Relaxed surfaces of NiWN2 (P63/mmc)

Miller indices refer to the conventional cell with roughly a = 2.9 Å, c = 10.3 Å. A slab's termination, or an adsorbate's site, needn't be the most stable one. Unless it was free, the lattice is the bulk crystal's, which may come from another functional.

A (10-13) slab (48 N, 24 Ni and 24 W atoms), relaxed in r2SCAN with the first 34 atoms held:
96
Lattice="5.7488 0 0 -1.3975 12.9955 0 0 0 26.9823" pbc="T T F"
Ni 1.45 10.117 11.451
Ni 4.325 10.117 11.451
W 0.027 6.499 11.974
W 2.901 6.499 11.974
N 1.467 8.04 12.04
N 4.341 8.04 12.04
N -0.043 1.319 12.357
N 2.832 1.319 12.357
Ni 1.424 2.9 12.471
Ni 4.298 2.9 12.471
N 0.016 4.48 12.585
N 2.891 4.48 12.585
N -0.016 10.755 12.902
N 2.858 10.755 12.902
W 1.423 12.296 12.968
W 4.298 12.296 12.968
Ni 0 8.678 13.491
Ni 2.874 8.678 13.491
W 1.451 5.06 14.014
W 4.325 5.06 14.014
N 0.016 6.601 14.081
N 2.891 6.601 14.081
N -0.016 12.875 14.397
N 2.858 12.875 14.397
Ni -0.026 1.46 14.511
Ni 2.848 1.46 14.511
N 1.44 3.041 14.626
N 4.315 3.041 14.626
N 1.408 9.316 14.942
N 4.282 9.316 14.942
W -0.027 10.856 15.009
W 2.847 10.856 15.009
Ni 1.424 7.239 15.532
Ni 4.298 7.239 15.532
N 1.501 9.721 6.774
Ni 1.478 11.503 7.489
N 4.434 10.789 7.913
W 0.022 9.366 7.986
W 2.964 9.426 8.046
Ni 3.49 12.342 8.211
N -0.016 4.198 8.39
N 2.869 4.209 8.398
Ni 1.457 5.564 8.428
Ni 4.334 5.568 8.422
N 0.028 7.388 8.486
N 2.921 7.413 8.48
N 4.242 1.002 8.588
N 1.395 0.878 8.79
W 2.825 2.344 8.989
W -0.016 2.355 8.989
Ni -0.006 11.633 9.397
W 1.48 7.916 9.921
W 4.347 7.903 9.931
N 0.045 9.482 10.016
N 2.907 9.458 10.036
N 1.399 2.819 10.424
N 4.278 2.769 10.398
Ni -0.013 4.378 10.488
Ni 2.877 4.376 10.485
N 1.467 5.922 10.543
N 4.337 5.908 10.547
W 4.268 0.684 10.892
W 1.392 0.753 10.937
N 1.404 12.22 10.858
N 4.335 12.222 10.871
W 2.88 3.607 16.045
W 0.004 3.676 16.09
N 1.47 5.136 16.125
N 4.288 5.133 16.111
N 1.407 11.434 16.439
N 4.286 11.448 16.435
Ni -0.003 12.979 16.497
Ni 2.887 12.977 16.495
N 2.873 1.541 16.558
N -0.006 1.591 16.585
N -0.033 7.898 16.946
N 2.829 7.873 16.967
W 1.394 9.44 17.062
W 4.276 9.452 17.051
Ni 2.881 5.723 17.585
W 1.446 2.016 17.993
W 4.288 2.005 17.993
N 2.877 3.482 18.192
N 0.029 3.358 18.394
N -0.047 9.943 18.502
N 2.846 9.968 18.496
N 1.403 0.151 18.584
N 4.288 0.162 18.593
Ni 1.417 11.792 18.554
Ni 4.289 11.787 18.56
Ni 5.134 5.013 18.771
W -0.09 7.93 18.936
W 2.852 7.989 18.996
N 4.189 6.566 19.069
Ni 1.397 5.853 19.494
N 1.373 7.634 20.208

A (10-13) slab (48 N, 24 Ni and 24 W atoms), relaxed in r2SCAN with the first 36 atoms held:
96
Lattice="5.7488 0 0 -1.3975 12.9955 0 0 0 26.4593" pbc="T T F"
Ni -0.026 5.799 10.928
Ni 2.848 5.799 10.928
W 1.425 2.182 11.451
W 4.299 2.182 11.451
N -0.01 3.722 11.517
N 2.864 3.722 11.517
N -0.043 9.997 11.834
N 2.832 9.997 11.834
Ni 1.424 11.577 11.948
Ni 4.298 11.577 11.948
N 1.414 0.163 12.062
N 4.288 0.163 12.062
N 1.381 6.437 12.379
N 4.256 6.437 12.379
W -0.053 7.978 12.445
W 2.821 7.978 12.445
Ni 1.398 4.36 12.968
Ni 4.272 4.36 12.968
W -0.026 0.742 13.491
W 2.849 0.742 13.491
N 1.414 2.283 13.558
N 4.288 2.283 13.558
N 1.381 8.557 13.874
N 4.256 8.557 13.874
Ni -0.026 10.138 13.988
Ni 2.848 10.138 13.988
N 1.44 11.719 14.103
N 4.315 11.719 14.103
N -0.069 4.998 14.419
N 2.805 4.998 14.419
W 1.37 6.539 14.486
W 4.245 6.539 14.486
Ni -0.053 2.921 15.009
Ni 2.822 2.921 15.009
W 0.001 12.299 15.532
W 2.875 12.299 15.532
N -0.017 6.349 7.033
N 2.857 6.354 7.04
W 1.408 5.26 7.632
W 4.282 5.257 7.63
Ni -0.017 1.188 7.898
Ni 2.859 1.188 7.898
N 1.426 3.209 7.932
N 4.301 3.204 7.935
N -0.006 12.845 7.864
N 2.868 12.843 7.862
Ni -0.166 7.862 8.217
Ni 2.711 7.869 8.217
N 1.423 9.526 8.222
N 4.297 9.523 8.223
W -0.008 10.986 8.465
W 2.866 10.986 8.466
W -0.01 3.603 9.406
W 2.865 3.603 9.406
N 1.415 5.167 9.576
N 4.29 5.167 9.574
N 1.419 11.463 9.875
N 4.294 11.463 9.875
Ni 1.401 0.049 9.954
Ni 4.275 0.049 9.954
N -0.013 1.601 10.006
N 2.861 1.601 10.006
N -0.044 7.911 10.306
N 2.83 7.911 10.307
W 1.401 9.391 10.407
W 4.276 9.391 10.407
N -0.034 0.828 15.62
N 2.841 0.828 15.62
N -0.07 7.115 15.92
N 2.804 7.115 15.92
Ni 1.397 8.665 15.987
Ni 4.271 8.665 15.987
N -0.015 10.243 16.044
N 2.86 10.243 16.044
N 1.355 3.542 16.479
N 4.229 3.542 16.479
W -0.081 5.11 16.535
W 2.793 5.109 16.535
Ni 1.377 1.405 17.091
Ni 4.252 1.404 17.09
W 1.421 10.743 17.455
W 4.295 10.743 17.455
N -0.005 12.176 17.674
N 2.869 12.176 17.674
N 1.351 5.668 17.978
N 4.226 5.668 17.978
Ni -0.068 7.537 18.04
Ni 2.807 7.538 18.04
N 1.398 8.875 18.067
N 4.273 8.875 18.067
W 1.347 3.722 18.583
W 4.221 3.721 18.583
Ni -0.081 1.761 18.989
Ni 2.794 1.757 18.99
N -0.092 3.549 19.815
N 2.783 3.542 19.814

A (10-14) slab (24 N, 12 Ni and 12 W atoms), relaxed in r2SCAN with the first 16 atoms held:
48
Lattice="2.8876 0 0 0 14.547 0 0 0 24.4161" pbc="T T F"
N 1.444 2.513 11.04
N 0 13.468 10.999
W 0 1.002 11.324
Ni 1.444 4.617 11.301
W 0 8.233 11.278
Ni 1.444 11.891 11.301
N 1.444 6.721 11.562
N 0 10.314 11.603
N 1.444 0.619 12.813
N 0 4.212 12.854
W 1.444 2.701 13.138
Ni 0 6.316 13.115
W 1.444 9.931 13.092
Ni 0 13.589 13.115
N 0 8.42 13.376
N 1.444 12.013 13.417
N 1.444 4.497 6.441
N 1.444 13.179 7.324
N 0 10.069 7.487
Ni 1.444 2.873 7.566
W 0 4.878 7.617
Ni 1.444 8.723 7.696
W 0 11.984 7.809
N 0 6.9 7.951
N 0 0.816 9.238
N 1.444 11.72 9.309
Ni 0 2.851 9.476
W 1.444 6.533 9.455
W 1.444 13.891 9.469
Ni 0 10.162 9.562
N 0 4.987 9.719
N 1.444 8.602 9.785
N 0 2.331 14.631
N 1.444 5.946 14.697
Ni 1.444 0.772 14.854
Ni 1.444 8.082 14.939
W 0 11.589 14.947
W 0 4.4 14.961
N 0 13.76 15.107
N 1.444 10.117 15.178
N 1.444 4.033 16.464
W 1.444 13.496 16.607
Ni 0 2.21 16.72
W 1.444 6.054 16.799
N 1.444 0.864 16.929
Ni 0 8.06 16.85
N 0 12.301 17.092
N 0 6.436 17.975

A (11-24) slab (40 N, 20 Ni and 20 W atoms), relaxed in r2SCAN with the first 28 atoms held:
80
Lattice="4.971 0 0 0 12.0882 0 0 0 27.4525" pbc="T T F"
W 0.031 2.858 11.824
Ni 2.485 5.88 11.824
W 4.94 8.902 11.824
Ni 2.485 11.924 11.824
N 3.343 3.998 12.443
N 1.628 10.042 12.443
N 0.857 1.029 12.472
N 4.114 7.073 12.472
W 2.517 2.168 13.092
Ni 0 5.19 13.092
W 2.454 8.212 13.092
Ni 0 11.235 13.092
N 3.343 0.339 13.741
N 0.857 3.308 13.712
N 1.628 6.383 13.741
N 4.114 9.352 13.712
W 0.031 1.479 14.36
Ni 2.485 4.501 14.36
W 4.94 7.523 14.36
Ni 2.485 10.545 14.36
N 3.343 2.618 14.98
N 4.114 5.693 15.009
N 1.628 8.662 14.98
N 0.857 11.737 15.009
W 2.517 0.789 15.629
Ni 0 3.811 15.629
W 2.454 6.833 15.629
Ni 0 9.855 15.629
N 1.284 0.779 7.544
N 3.692 6.822 7.544
Ni 4.567 1.482 7.983
Ni 0.41 7.523 7.984
Ni 2.184 2.295 8.098
Ni 2.791 8.336 8.1
N 3.616 3.391 8.207
W 2.728 5.383 8.154
N 1.359 9.433 8.213
W 2.247 11.427 8.155
N 0.909 5.788 8.411
N 4.064 11.836 8.414
W 0.107 4.161 9.302
W 4.866 10.206 9.302
N 3.436 5.371 9.946
N 1.536 11.417 9.947
N 0.866 2.409 9.989
N 4.105 8.454 9.988
Ni 0.009 0.574 10.521
W 2.527 3.485 10.541
Ni 4.961 6.618 10.521
W 2.444 9.53 10.541
N 3.362 1.723 11.226
N 0.898 4.684 11.164
N 1.609 7.767 11.226
N 4.074 10.728 11.165
N 0.876 1.924 16.227
N 4.095 7.968 16.227
N 1.588 5.007 16.288
N 3.383 11.051 16.288
W 0.042 0.162 16.912
Ni 2.495 3.073 16.931
W 4.929 6.205 16.912
Ni 2.476 9.117 16.931
N 3.352 1.238 17.463
N 4.022 4.318 17.505
N 1.619 7.281 17.464
N 0.951 10.364 17.506
W 2.381 5.529 18.15
W 2.592 11.574 18.151
N 1.579 3.899 19.039
N 3.395 9.947 19.042
N 1.131 0.256 19.246
N 3.844 6.302 19.24
W 4.733 4.308 19.297
W 0.242 10.353 19.299
Ni 4.67 1.352 19.355
Ni 0.305 7.399 19.353
Ni 2.081 2.165 19.469
Ni 2.896 8.212 19.468
N 3.769 2.868 19.908
N 1.207 8.913 19.909

A (0001) slab (16 N, 8 Ni and 8 W atoms), relaxed in r2SCAN with the first 12 atoms held:
32
Lattice="2.8876 0 0 0 9.942 0 0 0 25.3594" pbc="T T F"
N 1.444 0.857 11.322
N 0 3.343 11.322
N 1.444 5.828 11.322
N 0 8.314 11.322
Ni 0 0 12.68
Ni 1.444 2.485 12.68
Ni 0 4.971 12.68
Ni 1.444 7.456 12.68
N 0 1.628 14.037
N 1.444 4.114 14.037
N 0 6.599 14.037
N 1.444 9.085 14.037
Ni 0 0.046 7.541
Ni 1.444 2.378 7.536
N 1.444 0.835 8.743
N 0 3.262 8.732
N 1.444 5.82 8.838
N 0 8.397 8.772
W 0 5.018 9.944
W 1.444 2.504 10.05
W 1.444 7.496 9.955
W 0 0.018 10.074
W 0 4.953 15.31
W 1.444 7.439 15.286
W 1.444 2.439 15.415
W 0 9.903 15.404
N 0 1.636 16.522
N 1.444 4.195 16.628
N 0 6.621 16.616
N 1.444 9.002 16.588
Ni 0 5.078 17.823
Ni 1.444 7.412 17.818
